Relaxed point defects in PbSr2O4 (Pbam)

Each is one defect in a periodic cell, named by the atoms that it adds and removes. Nearby atoms may have rearranged, and its site needn't be the most stable one. Unless it was free, the lattice is the bulk crystal's, which may come from another functional.

One interstitial Pb atom (O48Pb13Sr24, charge +3, atomic moments summing to 0.9 μB), loosely relaxed in r2SCAN:
85
Lattice="6.1681 -10.1309 0 6.1681 10.1309 0 6.1681 0 10.5372" pbc="T T T"
O 8.424 3.03 0.019
Pb 9.196 5.074 -0.001
Pb 6.824 2.595 1.539
Sr 5.648 7.165 1.579
Sr 6.633 -6.914 1.737
O 7.828 -4.567 1.734
Sr 5.69 -3.294 1.743
Sr 8.766 -1.872 1.733
Sr 2.638 -1.841 1.747
O 10.959 -0.546 1.729
O 1.395 0.501 1.747
O 7.552 0.519 1.699
Sr 3.522 1.855 1.749
O 4.418 4.523 1.736
O 10.591 4.484 1.73
O 4.81 -0.516 1.755
Sr 9.855 1.775 1.754
O 7.845 5.629 1.776
O 5.462 1.995 3.417
O 8.291 3.097 3.408
Sr 6.104 4.822 3.363
O 8.404 -7.04 3.504
Pb 9.088 -5.045 3.504
O 10.148 -3.204 3.487
O 7.003 -2.009 3.487
O 13.134 -2.007 3.499
Pb 6.123 -0.098 3.544
Pb 12.374 -0.019 3.501
O 11.531 1.93 3.515
Pb 9.321 5.031 3.487
O 10.087 7.004 3.505
Sr 9.696 -8.288 5.246
O 10.682 -5.638 5.216
O 4.748 -0.497 5.223
O 7.529 0.474 5.242
O 10.593 4.469 5.222
O 7.769 5.459 5.174
Sr 8.794 8.285 5.242
O 7.844 -4.577 5.279
Sr 5.696 -3.296 5.255
Sr 8.771 -1.869 5.259
O 10.955 -0.546 5.262
O 13.736 0.501 5.252
Sr 9.754 1.772 5.252
Sr 12.786 3.2 5.27
Sr 11.827 -3.054 5.383
Sr 6.719 2.909 5.465
O 8.43 -7.06 7.016
Pb 9.268 -5.127 7.029
O 10.038 -3.169 7.03
O 6.963 -2.01 6.986
O 13.165 -1.947 7.05
Pb 12.363 0.008 7.009
O 11.51 1.933 7.019
O 8.481 3.047 7.043
Pb 9.224 5.026 7.005
O 10.045 6.97 6.97
Pb 6.125 -0.087 7.054
O 5.295 1.863 7.064
O 14.015 -4.605 8.738
Sr 8.788 -1.868 8.747
O 10.916 -0.553 8.742
O 7.545 0.506 8.729
Sr 12.765 3.248 8.75
O 10.623 4.525 8.747
Sr 11.866 6.848 8.741
Sr 12.773 -6.918 8.801
O 10.59 -5.638 8.818
Sr 11.87 -3.324 8.779
Sr 14.963 -1.874 8.754
O 17.114 -0.57 8.788
O 13.681 0.47 8.812
Sr 9.692 1.798 8.77
Sr 15.847 1.761 8.782
O 14.019 5.524 8.794
Pb 12.256 -0.18 10.433
O 11.523 -8.191 10.517
O 10.071 -3.121 10.533
O 16.192 -3.136 10.492
O 13.156 -2.056 10.533
Pb 6.212 0.016 10.494
O 11.545 1.858 10.528
O 8.43 3.082 10.526
Pb 9.249 5.032 10.491
O 13.194 8.2 10.465

One interstitial Pb atom (O48Pb13Sr24, charge +1, atomic moments summing to 0.8 μB), loosely relaxed in r2SCAN:
85
Lattice="6.1681 -10.1309 0 6.1681 10.1309 0 6.1681 0 10.5372" pbc="T T T"
Pb 9.261 -5.045 -0.001
O 3.836 -3.066 -0.001
O 10.166 -2.978 -0.001
O 6.953 -1.966 0
Pb 1.526 0.649 0
O 2.21 3.049 -0.001
O 4.5 -5.577 1.736
O 7.887 -4.532 1.725
Sr 5.667 -3.226 1.732
O 4.795 -0.489 1.743
O 7.574 0.522 1.727
Sr 6.695 3.239 1.731
O 4.477 4.568 1.724
O 7.872 5.584 1.738
Sr 6.635 -6.845 1.846
Sr 8.669 -1.919 1.821
Sr 2.624 -1.803 1.826
Sr 9.739 1.846 1.819
Sr 3.69 1.957 1.837
Sr 5.742 6.833 1.849
O 10.739 -0.543 2.197
O 7.788 -9.544 2.302
O 8.446 -6.954 3.536
O 10.08 -3.126 3.526
O 6.951 -1.989 3.506
Pb 6.184 0.009 3.454
O 5.412 2.007 3.513
O 8.468 3.125 3.501
Pb 9.269 5.08 3.516
O 10.062 7.036 3.495
Pb 9.26 -5.04 3.562
O 13.14 -1.974 3.554
O 11.531 1.991 3.564
Pb 12.377 0.025 3.688
O 7.584 0.512 5.117
Sr 9.711 -8.309 5.244
Sr 5.715 -3.229 5.23
O 4.79 -0.494 5.167
Sr 6.635 3.264 5.231
O 10.661 4.572 5.246
O 7.867 5.6 5.238
O 10.66 -5.558 5.289
O 7.868 -4.53 5.298
Sr 11.884 -3.228 5.303
Sr 8.805 -1.802 5.253
Sr 9.711 1.822 5.292
Sr 12.804 3.266 5.305
Sr 8.805 8.326 5.281
O 10.96 -0.494 5.367
O 13.751 0.51 5.419
Pb 6.207 0.026 6.844
O 8.467 -7.009 7.034
Pb 9.267 -5.055 7.02
O 10.061 -3.098 7.039
O 6.972 -1.974 6.98
O 13.119 -1.986 7.028
O 5.363 1.992 6.972
O 11.58 2.008 7.022
O 8.446 3.177 7
Pb 9.26 5.092 6.971
O 10.081 7.005 7.008
Pb 12.35 0.012 7.084
O 7.785 0.585 8.235
O 10.738 9.588 8.336
Sr 12.803 -6.845 8.689
Sr 14.837 -1.92 8.714
Sr 8.791 -1.803 8.71
Sr 15.908 1.847 8.715
Sr 9.857 1.956 8.697
Sr 11.91 6.833 8.686
O 10.669 -5.575 8.801
O 14.055 -4.531 8.809
Sr 11.836 -3.223 8.804
O 10.962 -0.49 8.793
O 13.744 0.522 8.808
Sr 12.864 3.24 8.802
O 10.644 4.568 8.811
O 14.04 5.585 8.798
O 11.833 -8.547 10.536
Pb 9.269 -5.051 10.536
Pb 17.195 -0.63 10.535
Pb 12.342 0.016 10.535
O 11.569 1.997 10.535
O 14.699 3.093 10.536
O 12.942 8.486 10.536

O in place of one Sr atom (O49Pb12Sr23, charge +2, atomic moments summing to 1.7 μB), loosely relaxed in r2SCAN:
84
Lattice="6.1681 -10.1309 0 6.1681 10.1309 0 6.1681 0 10.5372" pbc="T T T"
Pb 9.25 -5.043 0.039
Pb 6.108 -0.03 0.018
O 7.017 8.003 0.008
Pb 6.232 9.956 0.05
O 5.628 -7.839 0.61
O 6.246 -7.386 1.755
O 8.003 -4.356 1.756
Sr 5.77 -3.35 1.756
Sr 2.693 -1.969 1.756
Sr 8.797 -1.841 1.756
O 4.761 -0.577 1.756
O 10.957 -0.392 1.756
O 1.411 0.258 1.757
O 7.519 0.497 1.757
Sr 9.541 1.846 1.757
Sr 3.326 1.897 1.755
Sr 6.547 3.155 1.755
O 10.429 4.526 1.756
O 4.516 4.55 1.755
O 7.994 5.506 1.757
Sr 5.727 6.766 1.756
O 11.799 2.292 2.9
Pb 9.25 -5.042 3.474
O 10.108 -3.093 3.524
O 6.97 -1.953 3.531
Pb 12.4 -0.174 3.463
Pb 6.108 -0.031 3.494
O 5.317 1.915 3.514
O 8.413 3.082 3.545
O 10.109 6.948 3.545
O 7.016 8.003 3.504
O 8.536 -6.985 3.59
Pb 9.183 5.057 3.669
O 10.893 -0.324 5.018
O 13.67 0.551 5.1
Sr 12.84 3.293 5.132
Sr 9.713 -8.308 5.26
O 10.661 -5.573 5.298
O 7.85 -4.517 5.27
Sr 11.872 -3.298 5.279
Sr 5.713 -3.226 5.304
Sr 8.792 -1.81 5.253
O 4.758 -0.515 5.333
O 7.549 0.53 5.329
Sr 9.63 1.878 5.333
Sr 6.584 3.211 5.318
O 10.613 4.476 5.277
O 7.833 5.547 5.334
Sr 8.804 8.282 5.262
Pb 9.243 -5.076 6.947
O 11.519 1.961 6.938
O 8.393 -7.033 6.973
O 10.049 -3.101 7.021
O 13.13 -1.893 6.959
Pb 6.171 0.042 7.019
Pb 12.34 0.042 7.028
O 10.05 7.029 7.03
O 11.519 -8.17 7.113
O 6.96 -1.893 7.091
O 8.395 3.098 7.077
Pb 9.245 5.054 7.102
Sr 11.881 -3.228 8.745
O 10.928 -0.516 8.718
O 13.716 0.53 8.72
Sr 15.799 1.877 8.717
Sr 12.752 3.211 8.733
O 14.001 5.547 8.717
O 10.61 -5.655 8.773
O 14.019 -4.518 8.778
Sr 8.803 -1.848 8.788
Sr 14.961 -1.809 8.796
Sr 9.712 1.821 8.791
O 10.661 4.557 8.754
Sr 11.871 6.832 8.772
Sr 12.84 -6.836 8.918
O 17.062 -0.325 9.031
O 7.501 0.552 8.952
Pb 9.183 -5.075 10.383
O 10.109 -3.183 10.504
O 16.275 -3.093 10.525
O 13.138 -1.953 10.518
O 11.485 1.914 10.536
O 8.535 3.147 10.459
O 14.582 3.081 10.505

O in place of one Sr atom (O49Pb12Sr23, charge -2), loosely relaxed in r2SCAN:
84
Lattice="6.1681 -10.1309 0 6.1681 10.1309 0 6.1681 0 10.5372" pbc="T T T"
Pb 0.035 -0.041 0.011
Pb 6.166 -0.006 0.003
Pb 3.131 5.085 0.024
O 8.147 -4.273 1.73
Sr 2.69 -1.881 1.749
Sr 8.83 -1.802 1.738
O 11.003 -0.593 1.73
O 4.772 -0.49 1.738
O 7.576 0.537 1.747
Sr 3.361 1.894 1.74
Sr 6.645 3.15 1.747
O 4.574 4.565 1.744
O 7.897 5.546 1.719
Sr 5.738 6.874 1.731
Sr 5.818 -3.406 1.762
O 1.441 0.314 1.762
Sr 9.915 1.931 1.761
O 10.512 4.427 1.951
O 5.743 -5.698 2.436
Pb 9.299 -5.035 3.459
O 10.139 -3.078 3.522
O 6.979 -1.959 3.486
Pb 12.356 -0.091 3.496
Pb 6.153 -0.009 3.487
O 5.336 1.936 3.517
O 10.071 6.993 3.518
O 7.025 8.09 3.516
O 8.606 -6.988 3.569
O 11.366 1.707 3.637
O 8.384 3.102 3.568
Pb 9.153 5.079 3.627
Sr 12.703 3.319 4.805
O 7.889 -4.486 5.222
Sr 5.702 -3.258 5.238
Sr 8.784 -1.869 5.245
O 13.766 0.448 5.229
Sr 9.693 -8.316 5.266
O 10.69 -5.532 5.279
Sr 11.869 -3.214 5.292
O 10.965 -0.636 5.328
O 4.779 -0.538 5.264
O 7.546 0.481 5.28
Sr 9.658 1.788 5.316
Sr 6.591 3.224 5.327
O 10.565 4.547 5.326
O 7.808 5.582 5.329
Sr 8.803 8.292 5.274
Pb 9.244 -5.082 6.945
O 8.406 -7.012 6.951
O 10.055 -3.126 7.042
O 7.003 -1.97 6.999
O 13.181 -1.956 7.038
Pb 6.166 -0.012 7.024
Pb 12.348 0.003 6.984
O 11.52 1.95 6.964
O 10.06 7.014 7.007
O 5.349 1.948 7.055
O 8.383 3.108 7.089
Pb 9.237 5.049 7.08
O 13.727 0.511 8.747
Sr 15.863 1.803 8.743
Sr 12.782 3.224 8.674
O 14.01 5.577 8.729
Sr 11.883 6.907 8.739
O 10.972 9.547 8.729
O 10.62 -5.584 8.768
O 14.044 -4.511 8.805
Sr 11.893 -3.232 8.768
Sr 8.808 -1.828 8.759
Sr 14.973 -1.843 8.781
O 10.958 -0.538 8.772
O 7.595 0.477 8.779
Sr 9.734 1.81 8.763
O 10.686 4.584 8.751
Sr 12.793 -6.899 8.999
O 11.439 -8.318 10.428
O 8.584 3.134 10.439
Pb 15.344 5.081 10.433
O 10.111 -3.165 10.532
O 16.308 -3.086 10.485
O 13.162 -1.955 10.527
O 11.527 1.946 10.504
O 14.616 3.115 10.503
O 13.201 8.125 10.5

O in place of one Sr atom (O49Pb12Sr23, charge +3, atomic moments summing to 0.8 μB), loosely relaxed in r2SCAN:
84
Lattice="6.1681 -10.1309 0 6.1681 10.1309 0 6.1681 0 10.5372" pbc="T T T"
Pb 9.269 -5.046 0.017
Pb 6.117 -0.031 0.015
O 5.31 1.912 0.001
O 7.018 7.992 0.006
Pb 6.234 9.946 0.053
O 5.634 -7.822 0.62
O 6.042 -7.185 1.751
O 8.05 -4.326 1.757
Sr 5.77 -3.348 1.758
Sr 2.688 -1.961 1.758
Sr 8.799 -1.816 1.758
O 4.766 -0.571 1.755
O 10.96 -0.404 1.756
O 1.403 0.272 1.756
O 7.516 0.507 1.756
Sr 9.547 1.822 1.757
Sr 3.347 1.881 1.761
Sr 6.557 3.148 1.757
O 4.498 4.536 1.756
O 10.487 4.549 1.756
O 7.982 5.499 1.756
Sr 5.751 6.753 1.757
O 11.808 2.314 2.884
Pb 9.269 -5.047 3.495
O 10.112 -3.105 3.519
O 6.977 -1.958 3.529
Pb 12.402 -0.183 3.458
Pb 6.117 -0.031 3.496
O 5.312 1.913 3.515
O 8.427 3.073 3.542
O 10.108 6.948 3.544
O 7.016 7.993 3.509
O 8.522 -6.972 3.573
Pb 9.186 5.055 3.646
O 10.896 -0.344 5.016
O 13.656 0.575 5.084
Sr 12.831 3.292 5.138
Sr 9.706 -8.32 5.26
O 10.647 -5.587 5.265
O 7.865 -4.521 5.251
Sr 11.879 -3.301 5.286
Sr 5.715 -3.231 5.299
Sr 8.79 -1.808 5.26
O 4.767 -0.519 5.324
O 7.54 0.528 5.32
Sr 9.631 1.863 5.335
Sr 6.59 3.2 5.31
O 10.605 4.476 5.288
O 7.833 5.538 5.325
Sr 8.807 8.286 5.26
O 11.514 1.953 6.945
O 8.398 -7.029 6.969
Pb 9.24 -5.075 6.967
O 10.049 -3.111 7.016
O 13.133 -1.891 6.959
Pb 6.172 0.037 7.024
Pb 12.339 0.037 7.029
O 10.05 7.017 7.031
O 6.969 -1.89 7.087
O 5.346 1.952 7.103
O 8.399 3.098 7.08
Pb 9.239 5.052 7.088
Sr 11.878 -3.23 8.749
O 10.932 -0.52 8.727
O 13.708 0.529 8.73
Sr 15.8 1.863 8.714
Sr 12.76 3.195 8.741
O 14 5.537 8.727
O 10.608 -5.655 8.763
O 14.03 -4.521 8.799
Sr 8.806 -1.851 8.79
Sr 14.956 -1.807 8.785
Sr 9.708 1.812 8.789
O 10.652 4.546 8.786
Sr 11.881 6.835 8.762
Sr 12.832 -6.842 8.909
O 17.064 -0.345 9.033
O 7.494 0.572 8.968
Pb 9.188 -5.076 10.403
O 10.109 -3.182 10.508
O 16.28 -3.104 10.53
O 13.145 -1.958 10.521
O 14.596 3.073 10.509
O 8.524 3.158 10.479

O in place of one Sr atom (O49Pb12Sr23, charge +1, atomic moments summing to 0.9 μB), loosely relaxed in r2SCAN:
84
Lattice="6.1681 -10.1309 0 6.1681 10.1309 0 6.1681 0 10.5372" pbc="T T T"
Pb 9.254 -5.04 0.034
Pb 6.116 -0.023 0.009
Pb 6.242 10.004 0.064
O 5.526 -8.02 0.536
O 5.997 -7.383 1.758
O 8.02 -4.346 1.757
Sr 5.781 -3.379 1.757
Sr 2.695 -1.957 1.757
Sr 8.798 -1.848 1.757
O 4.759 -0.545 1.755
O 10.975 -0.487 1.756
O 1.446 0.251 1.756
O 7.52 0.482 1.755
Sr 9.541 1.826 1.757
Sr 3.32 1.905 1.757
Sr 6.547 3.18 1.756
O 10.499 4.536 1.756
O 4.52 4.568 1.756
O 7.925 5.524 1.756
Sr 5.725 6.822 1.757
O 11.693 2.111 2.978
Pb 12.41 -0.128 3.446
Pb 9.255 -5.04 3.477
O 10.103 -3.089 3.542
O 6.967 -1.956 3.531
Pb 6.116 -0.021 3.499
O 5.323 1.927 3.521
O 8.403 3.092 3.536
O 10.114 6.952 3.533
O 7.026 8.035 3.519
O 8.546 -6.984 3.599
Pb 9.19 5.058 3.607
O 10.93 -0.332 5.063
O 13.681 0.549 5.131
Sr 12.824 3.285 5.09
Sr 9.72 -8.312 5.271
O 10.666 -5.564 5.302
O 7.852 -4.52 5.272
Sr 11.88 -3.286 5.273
Sr 5.715 -3.23 5.301
Sr 8.798 -1.798 5.257
O 4.771 -0.517 5.333
O 7.548 0.535 5.317
Sr 9.653 1.884 5.3
Sr 6.588 3.214 5.321
O 10.6 4.492 5.269
O 7.855 5.556 5.32
Sr 8.807 8.286 5.26
O 11.523 1.971 6.935
O 8.398 -7.032 6.976
Pb 9.247 -5.076 6.965
O 10.055 -3.098 7.017
O 13.14 -1.902 6.97
Pb 12.346 0.043 7.004
O 10.055 7.035 7.03
O 11.523 -8.161 7.113
O 6.971 -1.903 7.075
Pb 6.179 0.041 7.052
O 8.399 3.101 7.07
Pb 9.25 5.058 7.091
Sr 11.883 -3.224 8.747
O 10.935 -0.518 8.716
O 13.72 0.534 8.734
Sr 15.821 1.889 8.749
Sr 12.759 3.212 8.728
O 14.02 5.556 8.732
O 10.604 -5.639 8.781
O 14.016 -4.521 8.779
Sr 8.804 -1.847 8.787
Sr 14.964 -1.802 8.793
Sr 9.721 1.821 8.777
O 10.669 4.566 8.75
Sr 11.879 6.848 8.777
O 7.517 0.549 8.92
Sr 12.824 -6.85 8.959
O 17.093 -0.331 8.987
Pb 15.358 5.057 10.44
O 10.113 -3.179 10.516
O 16.271 -3.089 10.509
O 13.136 -1.957 10.52
O 11.491 1.925 10.529
O 8.546 3.147 10.451
O 14.571 3.091 10.515
O 13.194 8.035 10.532

O in place of one Sr atom (O49Pb12Sr23, charge -1, atomic moments summing to 0.9 μB), loosely relaxed in r2SCAN:
84
Lattice="6.1681 -10.1309 0 6.1681 10.1309 0 6.1681 0 10.5372" pbc="T T T"
O 3.951 -3.202 0.02
Pb 0.032 -0.033 0.013
Pb 6.162 -0.001 0.001
Pb 3.111 5.081 0.027
O 8.055 -4.32 1.738
Sr 8.834 -1.807 1.744
O 10.989 -0.579 1.744
O 4.798 -0.55 1.746
O 7.584 0.536 1.747
Sr 9.864 1.846 1.746
Sr 3.35 1.902 1.744
Sr 6.633 3.158 1.748
O 4.555 4.573 1.746
O 7.965 5.543 1.731
Sr 5.739 6.876 1.742
Sr 5.814 -3.278 1.764
Sr 2.671 -1.884 1.752
O 1.442 0.318 1.752
O 10.677 4.409 1.91
O 5.823 -5.934 2.255
Pb 9.277 -5.045 3.459
O 10.114 -3.093 3.516
O 6.988 -1.95 3.502
Pb 6.159 0.001 3.493
Pb 12.367 -0.047 3.483
O 5.339 1.943 3.507
O 8.432 3.123 3.526
O 10.098 6.965 3.507
O 7.02 8.112 3.519
O 8.571 -6.991 3.579
O 11.413 1.795 3.599
Pb 9.141 5.095 3.664
Sr 12.762 3.264 4.989
O 7.877 -4.5 5.231
O 13.754 0.479 5.237
Sr 9.714 -8.319 5.265
O 10.683 -5.545 5.281
Sr 5.717 -3.242 5.272
Sr 11.861 -3.212 5.28
Sr 8.794 -1.842 5.252
O 10.969 -0.592 5.307
O 4.788 -0.537 5.263
O 7.545 0.504 5.275
Sr 9.679 1.799 5.3
Sr 6.601 3.22 5.323
O 10.582 4.548 5.299
O 7.81 5.584 5.326
Sr 8.801 8.315 5.274
Pb 9.247 -5.082 6.928
O 8.397 -7.011 6.956
O 10.05 -3.123 7.039
O 7.01 -1.957 7.007
O 13.173 -1.955 7.027
Pb 6.171 -0.002 7.034
Pb 12.342 0 6.997
O 11.525 1.954 6.97
O 10.05 7.013 7.001
O 5.355 1.956 7.052
O 8.395 3.113 7.072
Pb 9.247 5.047 7.102
Sr 15.859 1.8 8.732
Sr 12.77 3.215 8.698
O 13.983 5.585 8.715
O 10.966 9.547 8.727
O 10.598 -5.587 8.765
O 14.034 -4.512 8.802
Sr 11.887 -3.236 8.76
Sr 8.8 -1.821 8.763
Sr 14.961 -1.84 8.778
O 10.951 -0.54 8.776
O 7.59 0.486 8.788
O 13.719 0.509 8.758
Sr 9.725 1.811 8.761
O 10.687 4.586 8.754
Sr 11.862 6.923 8.751
Sr 12.785 -6.904 8.997
O 11.423 -8.315 10.438
O 8.57 3.135 10.444
Pb 15.299 5.088 10.366
O 16.282 -3.093 10.509
O 13.154 -1.954 10.534
O 11.514 1.943 10.521
O 14.614 3.119 10.511
O 13.191 8.125 10.51

O in place of one Pb atom (O49Pb11Sr24, charge +2, atomic moments summing to 1.7 μB), loosely relaxed in r2SCAN:
84
Lattice="6.1681 -10.1309 0 6.1681 10.1309 0 6.1681 0 10.5372" pbc="T T T"
Pb 9.246 -5.07 0.021
O 10.082 -3.11 0.004
O 6.935 -2.001 0.012
O 5.417 1.981 0.019
O 2.242 3.092 0.009
O 5.323 -8.6 0.083
O 11.875 0.233 0.451
O 10.975 -0.323 1.335
O 4.485 -5.652 1.744
O 7.861 -4.554 1.745
Sr 5.678 -3.287 1.744
Sr 8.726 -1.887 1.715
O 4.805 -0.492 1.714
O 7.609 0.479 1.733
O 7.865 5.565 1.75
Sr 6.681 -6.971 1.803
Sr 2.63 -1.732 1.783
Sr 3.592 1.874 1.776
Sr 9.624 1.925 1.836
Sr 6.619 3.267 1.755
O 4.466 4.552 1.757
Sr 5.732 6.849 1.753
O 7.743 -9.554 2.168
Pb 6.182 -0.005 3.422
O 8.422 -6.969 3.538
Pb 9.247 -5.026 3.525
O 10.076 -3.064 3.468
O 6.983 -1.978 3.477
O 13.111 -1.959 3.512
O 11.493 1.911 3.514
O 5.39 1.967 3.502
Pb 9.247 5.08 3.515
O 10.054 7.02 3.505
O 8.417 3.145 3.557
Pb 12.529 0.069 3.716
O 4.776 -0.526 5.149
Sr 9.72 -8.281 5.226
Sr 5.717 -3.229 5.244
Sr 8.808 -1.835 5.238
O 7.582 0.505 5.155
O 10.64 -5.556 5.264
O 7.873 -4.523 5.284
Sr 11.871 -3.225 5.274
O 10.99 -0.502 5.276
Sr 9.716 1.819 5.316
Sr 6.613 3.26 5.268
Sr 12.792 3.276 5.302
O 10.63 4.558 5.301
O 7.871 5.585 5.308
Sr 8.796 8.289 5.301
O 13.792 0.52 5.432
Pb 6.171 -0.004 6.787
O 8.448 -7.019 7.032
Pb 9.264 -5.066 7.026
O 10.068 -3.109 7.041
O 13.107 -1.982 7.039
O 6.994 -1.918 6.999
O 5.342 1.913 7.022
O 11.565 1.97 7.038
O 8.409 3.07 7.049
Pb 9.249 5.06 7.028
O 10.075 7.049 7.026
Pb 12.328 -0.011 7.101
O 7.736 0.7 8.343
O 10.772 9.435 8.348
Sr 8.82 -1.779 8.732
Sr 15.824 1.77 8.718
Sr 11.862 6.916 8.749
Sr 12.824 -6.965 8.772
O 10.665 -5.651 8.81
O 14.031 -4.582 8.772
Sr 11.847 -3.3 8.794
Sr 14.851 -1.947 8.793
O 10.936 -0.476 8.812
O 13.738 0.469 8.816
Sr 9.835 1.936 8.814
Sr 12.831 3.276 8.797
O 10.634 4.548 8.777
O 14.035 5.596 8.784
Pb 9.251 -5.061 10.532
O 10.036 -3.101 10.529
Pb 12.346 -0.007 10.532
O 14.648 3.092 10.522
O 13.267 8.015 10.515

O in place of one Pb atom (O49Pb11Sr24, charge -2), loosely relaxed in r2SCAN:
84
Lattice="6.1681 -10.1309 0 6.1681 10.1309 0 6.1681 0 10.5372" pbc="T T T"
O 5.36 1.977 0.007
O 2.274 3.114 0.015
O 8.499 3.064 0.012
O 5.581 -8.344 0.21
O 6.508 -9.48 0.402
O 7.279 -9.34 1.661
O 4.485 -5.58 1.744
Sr 5.677 -3.234 1.745
Sr 2.547 -1.866 1.661
O 4.705 -0.488 1.718
O 7.496 0.516 1.715
Sr 3.558 1.872 1.726
O 4.478 4.538 1.736
Sr 5.726 6.995 1.693
Sr 6.631 -6.799 1.836
O 7.865 -4.553 1.77
Sr 8.735 -1.9 1.782
Sr 9.72 1.746 1.818
Sr 6.658 3.235 1.752
O 7.871 5.533 1.79
O 10.522 -0.497 2.391
O 8.453 -7.054 3.52
Pb 9.279 -5.092 3.524
O 10.076 -3.161 3.538
O 6.948 -1.99 3.489
O 13.166 -1.883 3.495
Pb 6.142 -0.001 3.475
O 5.327 1.991 3.468
O 8.451 3.073 3.522
Pb 9.26 5.04 3.514
O 10.046 7.012 3.483
Pb 12.163 -0.007 3.61
O 11.508 2.033 3.601
O 4.766 -0.502 5.136
O 7.52 0.512 5.123
Sr 5.715 -3.262 5.249
Sr 6.628 3.222 5.249
O 7.845 5.575 5.235
Sr 9.738 -8.336 5.286
O 10.663 -5.601 5.272
O 7.868 -4.617 5.262
Sr 11.887 -3.234 5.257
Sr 8.794 -1.81 5.25
O 13.693 0.521 5.262
Sr 9.669 1.783 5.328
Sr 12.808 3.217 5.315
O 10.66 4.552 5.251
Sr 8.815 8.325 5.251
O 10.935 -0.524 5.442
O 6.98 -2.027 6.937
O 8.481 -7.087 7.05
Pb 9.283 -5.112 7.034
O 10.083 -3.15 7.02
O 13.166 -1.971 7.019
Pb 6.179 -0.008 6.987
O 5.374 2.018 6.985
O 11.549 1.972 7.048
O 8.455 3.161 7.005
Pb 9.263 5.08 7.009
O 10.052 7.001 6.985
Pb 12.356 -0.002 7.073
O 7.879 0.538 8.164
O 16.859 -0.504 8.263
O 14.054 5.491 8.735
Sr 12.861 -7.036 8.776
O 10.693 -5.653 8.825
O 14.023 -4.593 8.786
Sr 11.872 -3.27 8.772
Sr 8.717 -1.759 8.774
Sr 14.958 -1.844 8.756
O 10.977 -0.517 8.816
O 13.728 0.528 8.803
Sr 15.968 1.731 8.79
Sr 9.754 1.844 8.752
Sr 12.837 3.223 8.8
O 10.662 4.571 8.79
Sr 11.912 7.004 8.798
O 10.108 -3.142 10.517
O 16.216 -3.09 10.533
O 13.124 -1.971 10.529
Pb 12.319 -0.005 10.535
Pb 9.266 5.072 10.522
Pb 15.408 5.061 10.526
O 13.28 7.898 10.519

O in place of one Pb atom (O49Pb11Sr24, charge -4), loosely relaxed in r2SCAN:
84
Lattice="6.1681 -10.1309 0 6.1681 10.1309 0 6.1681 0 10.5372" pbc="T T T"
O 5.031 -7.261 0.028
O 10.044 -3.107 0
O 6.983 -1.994 -0.001
Pb 6.186 -0.022 0
O 8.384 3.114 -0.001
O 7.857 -4.622 1.74
Sr 2.538 -1.777 1.724
O 4.808 -0.534 1.714
O 7.558 0.509 1.715
Sr 9.804 1.744 1.738
O 4.496 4.561 1.732
Sr 5.743 6.992 1.714
Sr 6.678 -7.093 1.753
Sr 5.69 -3.268 1.761
Sr 8.782 -1.867 1.78
Sr 3.593 1.82 1.782
Sr 6.658 3.232 1.759
O 7.852 5.515 1.797
O 4.479 -5.496 1.856
O 1.692 0.518 2.333
O 10.629 -0.525 2.367
O 8.479 -7.007 3.55
Pb 9.267 -5.08 3.514
O 10.051 -3.154 3.535
O 6.991 -2.008 3.49
Pb 6.181 -0.019 3.471
Pb 12.342 -0.026 3.541
O 5.365 1.972 3.496
O 8.465 3.069 3.513
Pb 9.254 5.065 3.515
O 10.047 7.05 3.523
O 13.149 -2.035 3.579
O 11.539 1.999 3.582
O 4.807 -0.526 5.125
O 7.547 0.495 5.132
Sr 9.708 -8.364 5.269
O 10.668 -5.571 5.26
O 7.849 -4.582 5.268
Sr 5.706 -3.246 5.255
Sr 11.877 -3.243 5.276
Sr 8.81 -1.79 5.262
Sr 9.707 1.766 5.27
Sr 6.635 3.225 5.253
Sr 12.804 3.225 5.283
O 10.665 4.556 5.273
O 7.848 5.547 5.264
Sr 8.812 8.338 5.271
O 10.974 -0.526 5.406
O 13.717 0.495 5.4
O 8.461 -7.063 7.018
Pb 9.249 -5.071 7.017
O 10.047 -3.085 7.009
O 6.977 -2.034 6.953
O 13.16 -2.005 7.044
Pb 6.169 -0.02 6.997
O 5.37 2.006 6.952
O 11.533 1.974 7.039
O 8.47 3.126 6.99
Pb 9.264 5.05 7.02
O 10.049 6.976 6.998
Pb 12.346 -0.015 7.06
O 16.791 -0.524 8.162
O 7.869 0.508 8.188
O 10.646 -5.504 8.673
O 14.019 5.517 8.737
Sr 12.828 -7.08 8.789
O 14.023 -4.615 8.795
Sr 11.859 -3.265 8.773
Sr 14.95 -1.869 8.756
Sr 8.708 -1.776 8.807
O 10.98 -0.533 8.822
O 13.724 0.508 8.817
Sr 9.756 1.821 8.75
Sr 15.971 1.751 8.8
Sr 12.827 3.235 8.773
O 10.662 4.558 8.802
Sr 11.908 6.994 8.817
O 11.706 -8.67 10.482
Pb 9.266 -5.089 10.533
O 10.106 -3.147 10.533
O 11.548 1.951 10.534
O 8.485 3.047 10.534
Pb 9.254 5.041 10.534
O 13.257 7.926 10.534
